Relaxed structures from a DFT study of these cases:
- an O vacancy near the interface of amorphous Al2O3 on amorphous InGaZnO4
- an O vacancy with added S near the interface of amorphous Al2O3 on amorphous InGaZnO4

They can include metastable forms and reference structures, such as a clean host or a free molecule. Learned potentials proposed many of the starting structures, and made any amorphous part.

A periodic cell (Al52Ga20In20O157SZn20, charge +1, net moment 1 μB), relaxed in r2SCAN:
270
Lattice="11 0 0 0 11 0 0 0 25.6374" pbc="T T T"
O 7.568 9.491 0.23
O 0.273 9.926 0.243
Ga 8.293 3.759 0.313
In 2.567 3.957 0.496
O 5.689 7.196 0.649
Zn 6.955 0.269 0.692
Zn 3.553 0.548 0.685
In 9.406 9.099 1.047
Ga 5.687 5.311 1.065
O 8.959 5.337 1.093
In 3.566 7.517 1.091
O 5.846 3.246 1.172
In 10.941 6.152 1.172
O 1.382 7.73 1.151
O 3.834 5.388 1.335
O 9.086 2.668 1.605
Zn 10.989 2.906 1.645
O 3.329 9.837 1.62
O 0.412 0.981 1.745
O 3.091 2.211 1.651
Zn 1.454 9.658 1.843
O 0.925 4.489 2.181
O 5.815 0.299 2.362
O 8.771 10.626 2.441
O 9.63 7.558 2.534
Ga 5.766 2.133 2.564
O 6.384 5.573 2.853
Zn 8.438 5.829 2.942
Ga 10.346 0.319 3.069
O 4.28 7.713 3.089
Ga 2.826 2.035 3.442
Zn 8.836 2.894 3.494
O 0.374 9.745 3.493
In 4.246 9.897 3.51
O 1.028 6.721 3.727
O 7.135 2.127 3.815
O 4.576 2.706 3.889
Zn 4.95 4.719 3.933
Ga 1.312 4.879 3.98
Ga 10.718 7.995 3.97
In 7.351 10.94 4.102
O 2.903 0.394 4.225
O 9.368 4.562 4.241
O 1.597 3.015 4.339
Zn 2.856 7.121 4.261
In 6.03 7.34 4.253
O 10.079 1.474 4.476
O 6.004 9.406 4.479
O 3.18 5.192 4.579
O 7.924 6.903 4.965
Zn 1.563 10.2 5.029
O 2.916 8.843 5.111
O 8.736 10.06 5.442
Ga 5.731 2.461 5.471
O 6.159 4.278 5.494
Zn 0.123 2.94 5.639
O 10.642 8.144 5.776
O 6.606 0.934 5.931
O 0.837 4.909 5.925
In 8.282 5.002 5.931
O 5.034 6.841 6.07
In 9.75 0.532 6.444
In 2.784 4.082 6.412
In 8.64 8.237 6.548
O 4.167 2.383 6.588
Zn 0.272 6.549 6.732
O 0.796 10.754 6.729
In 3.856 8.295 6.895
Zn 2.766 0.947 7.009
O 9.742 2.611 7.025
O 1.513 2.508 7.138
O 4.141 10.412 7.246
Zn 5.651 5.386 7.262
O 9.374 6.315 7.369
O 1.729 7.689 7.615
In 6.352 10.812 7.614
O 7.423 4.394 7.739
O 7.035 8.816 7.765
Ga 0.812 9.303 7.891
O 8.428 0.413 8.114
O 4.022 4.54 8.07
In 8.07 2.54 8.477
Ga 4.407 2.695 8.543
O 6.067 1.855 8.644
O 10.118 9.087 8.639
In 0.213 3.03 8.728
Zn 8.472 5.526 8.98
O 4.173 8.336 8.997
O 3.312 1.161 9.083
O 5.966 6.133 9.127
Ga 3.863 10.243 9.14
O 1.956 9.783 9.346
O 10.918 1.168 9.631
O 9.403 3.815 9.614
Zn 2.297 7.632 9.586
In 6.282 8.145 9.61
O 5.681 10.347 9.767
O 1.661 3.92 9.9
In 9.355 10.898 9.94
Zn 1.639 0.54 10.106
Ga 4.691 5.263 10.137
Ga 9.988 7.933 10.13
O 8.335 7.089 10.191
O 4.498 3.404 10.362
O 0.506 6.975 10.353
Zn 6.11 1.195 10.514
O 8.058 1.465 10.581
O 3.278 6.396 10.727
Ga 2.822 3.037 11.124
O 9.784 9.389 11.319
In 1.084 5.329 11.476
In 9.215 2.82 11.63
O 2.179 1.419 11.702
O 5.653 5.875 11.771
Zn 7.659 6.291 11.92
O 3.357 9.22 11.908
Ga 4.257 7.413 11.998
O 5.884 8.427 11.98
O 5.264 1.083 12.196
O 10.99 3.619 12.159
O 2.614 4.262 12.443
O 8.373 4.597 12.422
Zn 4.987 10.228 12.388
O 10.113 1.143 12.851
Ga 0.955 1.328 13.069
Ga 9.798 8.969 13.122
O 8.327 7.763 13.201
Ga 2.209 9.175 13.329
S 5.615 4.203 13.386
O 0.553 8.269 13.438
Ga 5.935 1.985 13.601
O 0.547 5.619 13.62
O 3.413 7.095 13.575
Zn 3.581 5.091 13.771
Ga 6.715 8.423 13.781
O 7.745 2.303 13.89
Al 0.076 3.976 13.898
O 1.53 10.807 13.943
Al 8 4.135 14.072
O 6.27 10.178 14.07
O 1.065 2.612 14.36
O 9.506 9.947 14.625
Al 0.613 6.963 14.672
In 9.314 1.088 14.84
O 9.585 3.825 14.871
O 3.077 9.187 15.04
O 7.557 5.585 15.056
O 5.762 7.588 15.224
O 5.316 1.479 15.312
Al 3.64 7.508 15.409
O 4.108 5.74 15.634
O 10.207 7.255 15.663
Al 1.987 10.458 15.688
Al 6.189 10.947 15.659
O 3.083 3.467 15.849
Al 5.87 5.713 15.794
O 1.949 6.759 15.753
Al 1.42 2.546 16.129
Al 8.652 6.519 16.143
Al 9.845 9.001 16.113
O 7.823 0.321 16.229
O 2.308 1.04 16.306
Al 2.438 5.084 16.282
Al 4.601 2.758 16.402
O 0.721 4.282 16.385
O 8.188 8.28 16.381
O 0.496 9.69 16.384
O 10.583 1.879 16.473
O 5.842 4.052 16.622
Al 9.904 3.591 16.72
O 5.52 9.767 16.776
Al 6.513 8.237 16.939
O 8.129 2.788 17.247
O 8.954 5.129 17.223
O 6.683 6.39 17.348
O 3.947 7.72 17.34
Al 7.312 4.291 17.602
O 2.746 10.18 17.661
Al 7.914 1.144 17.797
O 4.336 1.956 17.929
Al 4.218 9.354 17.895
O 2.577 5.251 18.012
O 1.568 2.563 18.122
Al 0.996 9.593 18.097
Al 2.661 1.071 18.167
Al 2.767 6.927 18.433
O 10.181 9.093 18.534
O 10.318 3.492 18.564
Al 1.127 4.319 18.627
O 1.383 7.969 18.601
O 6.495 0.522 18.656
Al 10.907 1.784 18.703
O 6.72 8.501 18.717
O 9.343 0.797 18.764
O 0.89 0.2 18.86
O 0.094 5.762 18.879
Al 9.449 5.05 19.233
Al 7.191 6.783 19.151
O 7.446 4.738 19.314
O 8.927 6.845 19.335
Al 10.69 7.441 19.287
Al 5.141 1.513 19.487
O 4.559 9.359 19.667
Al 9.486 10.286 19.667
Al 6.389 9.966 19.822
O 3.38 0.881 19.883
O 3.466 6.783 20.035
O 1.829 4.273 20.373
O 5.949 6.392 20.36
O 0.445 1.902 20.491
O 6.001 2.804 20.463
O 8.003 10.164 20.526
Al 0.97 0.19 20.752
Al 6.15 4.625 20.793
Al 4.859 7.769 20.806
O 5.593 0.356 20.902
O 2.074 9.768 20.865
O 9.761 4.727 20.96
O 0.114 7.476 21.012
Al 3.765 10.473 20.981
Al 2.936 5.474 21.089
O 10.448 10.35 21.099
Al 1.284 3.014 21.496
O 6.218 8.781 21.485
O 4.372 4.565 21.635
Al 6.607 1.668 21.834
Al 0.062 5.787 21.832
Al 1.67 8.18 21.794
O 3.622 8.305 22.044
O 1.832 6.297 22.196
Al 7.602 9.626 22.163
O 8.27 2.35 22.262
O 7.186 4.862 22.305
Al 8.871 4.204 22.407
O 2.681 2.463 22.508
O 0.998 0.458 22.564
O 0.424 3.988 22.657
O 3.876 10.963 22.779
Al 4.138 3.369 22.921
Al 10.607 10.239 22.896
O 7.003 0.115 23.034
O 9.065 9.085 23.018
O 5.609 2.402 23.137
O 9.786 5.944 23.11
Al 2.467 0.866 23.326
O 0.766 8.856 23.292
O 5.025 6.462 23.577
Al 6.575 5.773 23.706
Al 4.145 7.932 23.662
Al 9.278 7.465 23.78
Al 5.357 10.851 23.762
Al 8.7 1.727 23.883
O 9.996 0.541 24.205
O 9.308 3.55 24.221
O 7.576 7.175 24.203
Al 0.091 3.956 24.349
O 5.359 9.145 24.269
O 4.055 3.49 24.689
O 2.828 8.06 24.791
O 2.148 0.547 24.986
Al 5.712 2.662 25.025
Al 1.042 8.4 25.027
O 6.685 4.619 25.091
O 5.201 0.829 25.25
O 7.5 1.967 25.192
O 0.994 5.171 25.223
O 10.265 7.67 25.245
Al 6.556 8.235 25.209
O 0.591 2.596 25.354
Al 0.44 0.76 25.509

A periodic cell (Al52Ga20In20O157SZn20, charge +2), relaxed in r2SCAN:
270
Lattice="11 0 0 0 11 0 0 0 25.6374" pbc="T T T"
O 7.575 9.499 0.212
Ga 8.308 3.754 0.308
O 0.277 9.932 0.255
In 2.58 3.946 0.509
Zn 7.009 0.281 0.728
Zn 3.579 0.528 0.691
O 5.692 7.204 0.663
Ga 5.7 5.311 1.046
In 9.402 9.097 1.037
O 8.979 5.328 1.087
In 3.565 7.505 1.095
O 5.862 3.242 1.172
In 10.947 6.157 1.182
O 1.386 7.73 1.168
O 3.851 5.367 1.375
O 9.082 2.654 1.607
Zn 10.977 2.909 1.644
O 3.105 2.193 1.66
O 3.295 9.854 1.656
O 0.418 0.987 1.757
Zn 1.426 9.646 1.87
O 0.912 4.482 2.185
O 5.787 0.289 2.363
O 8.712 10.658 2.394
Ga 5.699 2.121 2.546
O 9.581 7.571 2.538
O 6.371 5.578 2.837
Zn 8.415 5.832 2.913
Ga 10.29 0.336 3.03
O 4.223 7.709 3.09
Ga 2.782 2.016 3.44
Zn 8.775 2.896 3.478
O 0.296 9.749 3.491
In 4.18 9.886 3.548
O 0.94 6.713 3.747
O 7.072 2.13 3.815
Zn 4.853 4.723 3.826
O 4.526 2.701 3.882
Ga 1.214 4.867 3.987
Ga 10.643 8.003 3.997
In 7.29 10.928 4.08
O 9.337 4.559 4.216
Zn 2.792 7.101 4.241
In 5.993 7.339 4.207
O 2.87 0.411 4.307
O 1.551 2.989 4.347
O 10.004 1.46 4.457
O 3.094 5.167 4.538
O 5.944 9.403 4.495
O 7.868 6.896 4.967
Zn 1.48 10.214 5.014
O 2.809 8.835 5.092
Ga 5.735 2.459 5.427
O 6.089 4.298 5.412
O 8.664 9.991 5.39
Zn 0.07 2.869 5.626
O 10.577 8.125 5.815
O 6.614 0.94 5.949
O 0.745 4.852 5.926
In 8.235 4.989 5.895
O 4.906 6.837 5.955
In 2.716 4.018 6.33
In 9.659 0.467 6.386
O 4.175 2.367 6.569
In 8.557 8.203 6.556
Zn 0.176 6.487 6.736
O 0.688 10.72 6.713
Zn 2.772 0.912 6.936
In 3.741 8.238 6.862
Zn 5.515 5.294 7.041
O 1.5 2.451 7.131
O 9.764 2.491 7.056
O 4.106 10.362 7.227
O 9.272 6.282 7.382
O 7.428 4.203 7.628
O 1.645 7.622 7.605
In 6.267 10.791 7.609
O 6.962 8.815 7.79
Ga 0.71 9.226 7.81
O 3.878 4.524 8.012
O 8.379 0.33 8.099
In 8.045 2.434 8.469
Ga 4.36 2.657 8.504
O 10.044 9.01 8.641
O 6.014 1.766 8.678
In 0.186 2.992 8.688
O 5.936 5.971 8.79
Zn 8.306 5.416 8.941
O 3.241 1.138 9.043
O 4.068 8.252 8.954
Ga 3.754 10.187 9.1
O 1.849 9.787 9.257
In 6.168 7.924 9.496
O 9.348 3.724 9.614
Zn 2.168 7.605 9.603
O 10.78 1.236 9.879
Ga 4.548 5.33 9.879
O 5.485 10.278 9.899
In 9.298 10.751 9.891
Zn 1.563 0.534 10.064
O 1.511 3.784 10.064
Ga 9.919 7.817 10.123
O 8.268 6.978 10.19
O 4.457 3.455 10.256
O 0.439 6.892 10.37
Zn 6.091 1.206 10.552
O 8.041 1.326 10.634
O 3.128 6.301 10.714
Ga 2.876 2.991 11.129
O 5.629 6.529 11.193
O 9.723 9.284 11.313
In 9.543 2.503 11.465
In 1.127 5.303 11.565
O 2.213 1.356 11.674
O 3.124 9.159 11.719
Ga 4.203 7.52 11.922
Zn 7.452 6.575 11.992
Zn 4.708 10.316 11.961
O 5.226 1.092 12.247
O 10.525 4.002 12.357
O 5.64 8.724 12.437
O 2.7 4.14 12.519
O 7.452 4.626 12.585
O 10.241 1.038 12.863
S 5.838 4.009 12.899
Ga 1.077 1.24 13.108
Ga 9.78 8.944 13.132
O 8.206 7.863 13.288
Ga 2.225 9.113 13.327
O 0.546 8.256 13.444
O 3.422 7.11 13.522
Zn 3.86 5.149 13.572
Ga 6.204 1.434 13.728
O 0.79 5.614 13.692
Ga 6.653 8.72 13.947
O 7.862 2.225 13.988
O 1.616 10.754 13.977
Al 0.101 4.06 14.076
Al 7.956 4.024 14.226
O 1.034 2.588 14.308
O 6.581 10.538 14.329
O 9.552 9.924 14.646
Al 0.688 6.987 14.703
In 9.435 1.025 14.898
O 9.549 3.944 14.939
O 3.155 9.177 15.015
O 7.479 5.528 15.116
O 5.78 7.677 15.333
Al 3.713 7.514 15.382
O 5.473 1.549 15.477
O 4.173 5.714 15.488
O 10.233 7.239 15.633
Al 2.071 10.426 15.723
O 3.121 3.455 15.833
O 2.026 6.811 15.792
Al 5.87 5.776 15.921
Al 6.349 0.074 16.015
Al 1.458 2.556 16.09
Al 8.676 6.509 16.107
Al 9.882 8.989 16.14
O 0.733 4.303 16.162
Al 2.469 5.085 16.191
O 2.314 1.04 16.306
O 8.044 0.315 16.438
Al 4.638 2.812 16.449
O 8.229 8.26 16.408
O 0.541 9.672 16.388
O 10.615 1.929 16.479
O 5.834 4.122 16.733
Al 9.92 3.634 16.752
O 5.573 9.781 16.882
Al 6.569 8.253 17.017
O 8.164 2.866 17.29
O 8.992 5.191 17.263
O 3.997 7.692 17.347
O 6.705 6.413 17.435
O 2.782 10.176 17.634
Al 7.338 4.367 17.662
Al 8.026 1.248 17.925
O 2.586 5.242 17.94
Al 4.23 9.326 17.921
O 4.338 1.99 17.956
O 1.604 2.616 18.096
Al 1.028 9.616 18.106
Al 2.686 1.096 18.165
Al 2.779 6.912 18.409
O 6.534 0.596 18.636
O 10.393 3.545 18.561
O 1.425 7.997 18.616
O 10.221 9.135 18.554
Al 10.983 1.834 18.739
Al 1.207 4.342 18.705
O 6.802 8.527 18.778
O 0.957 0.236 18.855
O 9.426 0.89 18.892
O 0.168 5.791 18.913
Al 7.259 6.814 19.227
Al 9.511 5.09 19.265
Al 10.745 7.474 19.321
O 7.511 4.777 19.375
O 8.994 6.876 19.394
Al 5.16 1.551 19.498
O 4.591 9.369 19.68
Al 9.528 10.322 19.7
Al 6.424 9.99 19.848
O 3.403 0.896 19.889
O 3.503 6.776 20.011
O 1.914 4.282 20.4
O 5.989 6.418 20.403
O 0.529 1.935 20.501
O 6.032 2.832 20.474
O 8.037 10.22 20.547
Al 1.028 0.214 20.766
Al 6.188 4.646 20.825
Al 4.887 7.788 20.809
O 5.625 0.383 20.891
O 2.12 9.785 20.879
O 9.826 4.73 20.98
O 0.159 7.5 21.043
Al 3.804 10.5 20.987
Al 2.993 5.507 21.119
O 10.507 10.366 21.112
Al 1.349 3.034 21.534
O 6.247 8.817 21.493
O 4.42 4.591 21.666
Al 6.638 1.687 21.846
Al 1.708 8.202 21.816
Al 0.106 5.807 21.866
O 3.651 8.287 22.053
O 1.873 6.314 22.216
Al 7.636 9.65 22.179
O 8.302 2.362 22.264
O 7.228 4.875 22.324
Al 8.91 4.216 22.418
O 2.736 2.471 22.532
O 1.039 0.485 22.574
O 0.485 4.012 22.68
O 3.916 10.971 22.783
Al 4.178 3.392 22.947
Al 10.648 10.258 22.908
O 7.026 0.132 23.043
O 9.1 9.098 23.02
O 5.643 2.421 23.149
O 9.814 5.955 23.123
Al 2.51 0.873 23.343
O 0.804 8.88 23.309
O 5.048 6.46 23.617
Al 6.605 5.781 23.72
Al 4.161 7.926 23.678
Al 9.297 7.477 23.785
Al 5.389 10.85 23.779
Al 8.728 1.733 23.884
O 10.028 0.553 24.208
O 9.343 3.554 24.224
O 7.597 7.187 24.212
O 5.368 9.145 24.275
Al 0.122 3.965 24.366
O 4.083 3.499 24.711
O 2.842 8.057 24.806
O 2.172 0.541 24.997
Al 5.734 2.653 25.035
Al 1.056 8.409 25.041
O 6.711 4.628 25.102
O 7.526 1.973 25.192
O 1.02 5.18 25.243
O 10.284 7.675 25.249
Al 6.562 8.236 25.215
O 5.225 0.83 25.262
O 0.623 2.601 25.368
Al 0.466 0.764 25.517

A periodic cell (Al52Ga20In20O157SZn20, charge +2), relaxed in r2SCAN:
270
Lattice="11 0 0 0 11 0 0 0 25.6374" pbc="T T T"
O 7.569 9.482 0.23
Ga 8.299 3.742 0.315
O 0.265 9.911 0.258
In 2.579 3.937 0.516
Zn 6.954 0.252 0.708
Zn 3.554 0.519 0.688
O 5.695 7.191 0.664
Ga 5.696 5.303 1.068
O 8.98 5.314 1.095
In 3.578 7.511 1.101
In 9.399 9.08 1.052
O 5.849 3.232 1.179
In 10.951 6.137 1.165
O 1.39 7.714 1.155
O 3.843 5.376 1.357
O 9.081 2.647 1.615
Zn 10.981 2.89 1.639
O 3.095 2.174 1.675
O 3.307 9.847 1.683
O 0.413 0.966 1.758
Zn 1.434 9.63 1.857
O 0.929 4.463 2.18
O 5.802 0.279 2.383
O 9.598 7.543 2.544
O 8.753 10.614 2.453
Ga 5.745 2.114 2.562
O 6.396 5.573 2.863
Zn 8.438 5.805 2.93
Ga 10.327 0.317 3.067
O 4.294 7.71 3.106
Ga 2.822 2.008 3.463
Zn 8.815 2.889 3.497
O 0.335 9.725 3.495
In 4.228 9.892 3.566
O 0.99 6.709 3.708
O 7.116 2.117 3.819
O 4.569 2.705 3.895
Zn 4.949 4.719 3.924
Ga 1.284 4.874 3.971
Ga 10.673 7.973 3.987
In 7.345 10.922 4.113
O 9.369 4.549 4.246
Zn 2.824 7.113 4.201
In 6.043 7.335 4.278
O 2.897 0.411 4.365
O 1.612 3.014 4.366
O 10.065 1.462 4.487
O 5.992 9.401 4.524
O 3.172 5.199 4.562
O 7.928 6.906 5.025
Zn 1.503 10.145 5.024
O 2.874 8.807 5.108
Ga 5.76 2.46 5.448
O 6.176 4.274 5.495
O 8.707 10.043 5.492
Zn 0.088 2.936 5.627
O 10.647 8.133 5.798
O 6.627 0.941 5.944
O 0.81 4.903 5.909
In 8.315 4.998 5.954
O 5.06 6.826 6.105
In 2.753 4.037 6.331
In 9.732 0.531 6.462
O 4.167 2.382 6.56
In 8.652 8.226 6.609
O 0.776 10.734 6.731
Zn 2.76 0.91 6.835
Zn 0.281 6.531 6.765
In 3.785 8.215 6.89
O 9.715 2.619 7.031
O 1.5 2.5 7.129
Zn 5.703 5.368 7.242
O 4.179 10.355 7.172
O 9.389 6.298 7.413
In 6.355 10.781 7.593
O 1.715 7.649 7.664
O 7.424 4.409 7.768
O 7.048 8.812 7.856
Ga 0.781 9.258 7.87
O 3.994 4.536 8.009
O 8.41 0.409 8.138
In 8.055 2.537 8.494
Ga 4.35 2.604 8.493
O 6.039 1.826 8.63
In 0.206 3.047 8.716
O 10.098 9.06 8.65
O 3.253 1.108 8.963
Zn 8.489 5.511 9.036
O 4.144 8.303 8.978
Ga 3.809 10.224 9.022
O 5.921 6.051 9.256
O 1.926 9.779 9.311
O 10.874 1.196 9.638
O 9.405 3.804 9.642
In 6.232 8.076 9.627
Ga 4.391 5.192 9.778
Zn 2.288 7.731 9.772
O 1.605 3.97 9.943
O 5.546 10.338 9.851
Zn 1.61 0.56 10.022
In 9.332 10.9 9.969
O 8.34 7.071 10.248
Ga 9.992 7.938 10.17
O 4.387 3.373 10.291
O 0.512 6.98 10.442
Zn 6.067 1.283 10.512
O 8.014 1.477 10.592
O 3.349 6.339 10.751
Ga 2.755 3.064 11.173
O 9.795 9.406 11.338
O 2.163 1.397 11.645
In 0.935 5.282 11.577
In 9.229 2.785 11.652
O 3.2 9.012 11.772
Zn 4.741 10.169 11.813
O 5.8 8.445 12.01
Zn 7.879 6.354 12.079
Ga 4.291 7.267 12.079
O 5.171 0.984 12.158
O 0.006 3.499 12.288
O 5.86 5.893 12.285
O 2.539 4.265 12.512
O 8.446 4.582 12.452
O 10.061 1.021 12.815
Ga 0.909 1.267 12.994
S 5.687 4.402 13.084
O 8.308 7.913 13.24
Ga 9.819 9.076 13.176
Ga 2.201 9.08 13.305
O 0.518 8.246 13.45
Ga 6.137 1.24 13.638
O 0.333 5.601 13.643
O 3.349 7.023 13.59
O 7.657 2.227 13.805
Zn 3.629 4.926 13.847
Ga 6.663 8.553 13.769
O 1.563 10.755 13.86
Al 7.927 4.06 14.048
Al 0.085 3.921 14.082
O 6.445 10.366 14.191
O 0.994 2.434 14.377
Al 0.561 6.946 14.684
O 9.551 9.989 14.721
In 9.362 1.119 14.867
O 9.481 3.601 14.892
O 7.595 5.576 15.008
O 3.097 9.158 15.005
O 5.763 7.617 15.187
O 5.364 1.431 15.358
Al 3.615 7.475 15.402
O 4.121 5.726 15.641
Al 2.008 10.451 15.611
Al 5.891 5.704 15.704
O 1.928 6.724 15.729
O 10.216 7.279 15.734
O 3.104 3.45 15.766
Al 6.26 10.964 15.891
Al 1.433 2.494 16.111
O 0.685 4.243 16.085
Al 8.651 6.534 16.129
Al 2.409 5.054 16.237
Al 9.863 9.02 16.225
O 7.911 0.36 16.323
O 2.35 1.009 16.29
Al 4.629 2.749 16.362
O 8.175 8.286 16.389
O 0.561 9.683 16.364
O 5.888 4.032 16.516
O 10.607 1.85 16.581
Al 9.868 3.555 16.74
O 5.521 9.709 16.816
Al 6.511 8.187 16.94
O 8.976 5.132 17.197
O 8.137 2.82 17.326
O 6.688 6.347 17.309
O 3.918 7.682 17.335
Al 7.301 4.341 17.574
O 2.793 10.184 17.69
Al 7.95 1.185 17.88
O 4.361 1.991 17.914
Al 4.217 9.296 17.923
O 2.514 5.211 17.968
Al 2.7 1.068 18.147
O 1.607 2.591 18.07
Al 1.057 9.605 18.066
Al 2.738 6.885 18.423
O 10.173 9.11 18.444
O 10.376 3.515 18.549
O 6.49 0.509 18.627
Al 10.933 1.774 18.648
O 1.384 7.975 18.596
Al 1.158 4.289 18.744
O 6.7 8.453 18.722
O 0.914 0.201 18.838
O 9.363 0.824 18.837
O 0.132 5.757 18.912
Al 9.466 5.058 19.218
Al 7.201 6.755 19.165
O 7.449 4.766 19.3
O 8.946 6.852 19.302
Al 10.704 7.447 19.268
Al 5.157 1.523 19.477
O 4.563 9.339 19.687
Al 9.502 10.272 19.652
Al 6.391 9.934 19.825
O 3.407 0.899 19.866
O 3.464 6.742 20.015
O 1.876 4.241 20.418
O 5.952 6.381 20.378
O 0.488 1.909 20.451
O 6.025 2.803 20.462
O 8.016 10.122 20.504
Al 0.983 0.192 20.732
Al 6.159 4.619 20.812
Al 4.855 7.754 20.807
O 5.613 0.354 20.886
O 9.759 4.733 20.947
O 2.1 9.78 20.87
O 0.115 7.497 21
Al 3.785 10.497 20.968
Al 2.953 5.472 21.127
O 10.473 10.327 21.078
Al 1.29 2.98 21.53
O 6.216 8.775 21.49
O 4.387 4.558 21.665
Al 6.621 1.661 21.839
Al 0.05 5.8 21.82
Al 1.675 8.185 21.794
O 3.612 8.246 22.05
O 1.81 6.288 22.195
Al 7.611 9.612 22.156
O 8.285 2.34 22.267
O 7.202 4.849 22.315
Al 8.895 4.194 22.411
O 0.995 0.478 22.546
O 2.69 2.451 22.54
O 0.391 3.959 22.654
O 3.888 10.951 22.77
Al 4.149 3.356 22.944
Al 10.615 10.236 22.884
O 7.011 0.102 23.024
O 9.077 9.077 23.009
O 5.618 2.386 23.145
O 9.786 5.942 23.103
Al 2.471 0.84 23.328
O 0.781 8.866 23.294
O 5.034 6.445 23.611
Al 6.588 5.76 23.716
Al 4.149 7.914 23.671
Al 9.282 7.46 23.781
Al 5.368 10.838 23.762
Al 8.71 1.715 23.89
O 10.007 0.528 24.204
O 9.316 3.538 24.237
O 7.584 7.168 24.209
O 5.362 9.132 24.269
Al 0.102 3.932 24.356
O 4.067 3.472 24.71
O 2.838 8.063 24.806
O 2.149 0.507 24.986
Al 5.72 2.64 25.037
Al 1.048 8.397 25.029
O 6.698 4.611 25.107
O 7.505 1.949 25.198
O 1.01 5.146 25.225
O 10.275 7.658 25.244
Al 6.557 8.223 25.211
O 5.204 0.807 25.258
O 0.604 2.572 25.361
Al 0.444 0.739 25.515
